Relaxed structures: Fm-3m LiBr(100) on R-3m NaInS2(10-14)

2 cells of LiBr(100) on 1 of NaInS2(10-14), with [011] along [1-210]; the film is strained by +2.7% and −1.0% in the plane and −0.3% along its normal. The learned potential PET-MAD placed the film on the substrate, for up to three pairs of terminations. DFT then relaxed up to 6 Å on each side of the interface, with the rest of the substrate held and the rest of the film rigid, and the same atoms of each slab alone.

The interface (14 Br, 7 In, 14 Li, 7 Na and 14 S atoms), relaxed in r2SCAN+rVV10:
56
Lattice="3.8076 0 0 0 7.9018 0 0 0 50.4" pbc="T T F"
S 1.908 6.941 7.343
Na 0.003 4.764 7.503
S 1.902 2.556 7.642
In 0.003 0.693 7.778
S 0 0.837 10.314
In 1.904 2.686 10.291
Na 1.904 6.601 10.252
S 0 4.488 10.383
Na 0 0.563 13.049
S 1.904 2.686 12.95
In 0 4.514 13.049
S 1.904 6.342 13.148
S 0 4.521 15.69
Na 1.904 2.398 15.789
In 1.904 6.348 15.789
S 0 0.275 15.888
S 1.904 6.355 18.43
In 0 0.281 18.529
Na 0 4.232 18.529
S 1.904 2.109 18.628
S 3.807 0.302 21.188
In 1.903 2.113 21.279
S 3.807 3.936 21.309
Na 1.903 6.074 21.305
In 3.807 4.045 23.897
Na 3.807 0.016 24.003
S 1.903 2.204 23.966
S 1.903 5.766 24.146
Li 1.9 5.93 26.667
Li 1.9 1.93 26.759
Br 3.805 3.877 26.845
Br 3.804 7.901 26.844
Br 1.9 1.951 29.526
Br 1.9 5.891 29.499
Li 3.803 7.872 29.519
Li 0.003 3.93 29.56
Li 1.9 1.945 32.221
Br 3.804 3.92 32.221
Li 1.9 5.896 32.221
Br 3.804 7.871 32.221
Br 1.9 1.945 34.933
Li 3.804 3.92 34.933
Br 1.9 5.896 34.933
Li 3.804 7.871 34.933
Li 1.9 1.945 37.644
Br 3.804 3.92 37.644
Li 1.9 5.896 37.644
Br 3.804 7.871 37.644
Br 1.901 1.941 40.312
Br 1.901 5.892 40.312
Li 0.009 3.928 40.395
Li 0.009 7.879 40.395
Li 1.904 1.947 42.867
Li 1.904 5.898 42.867
Br 3.807 3.916 43.096
Br 3.807 7.867 43.096

The strained slab of Fm-3m LiBr(100) alone (14 Br and 14 Li atoms), relaxed in r2SCAN+rVV10:
28
Lattice="3.8076 0 0 0 7.9018 0 0 0 30.24" pbc="T T F"
Br 3.807 3.913 6.961
Br 3.8 7.862 6.962
Li 1.9 1.96 7.191
Li 1.896 5.902 7.191
Li 3.803 7.879 9.647
Br 1.899 1.942 9.74
Li 0.001 3.928 9.657
Br 1.899 5.893 9.743
Li 1.897 1.945 12.404
Br 3.801 3.92 12.404
Li 1.897 5.896 12.404
Br 3.801 7.871 12.404
Br 1.897 1.945 15.115
Li 3.801 3.92 15.115
Br 1.897 5.896 15.115
Li 3.801 7.871 15.115
Li 1.897 1.945 17.827
Br 3.801 3.92 17.827
Li 1.897 5.896 17.827
Br 3.801 7.871 17.827
Br 1.898 1.941 20.495
Br 1.898 5.892 20.495
Li 0.006 3.928 20.578
Li 0.006 7.878 20.578
Li 1.901 1.947 23.05
Li 1.901 5.898 23.05
Br 3.804 3.916 23.279
Br 3.804 7.867 23.279
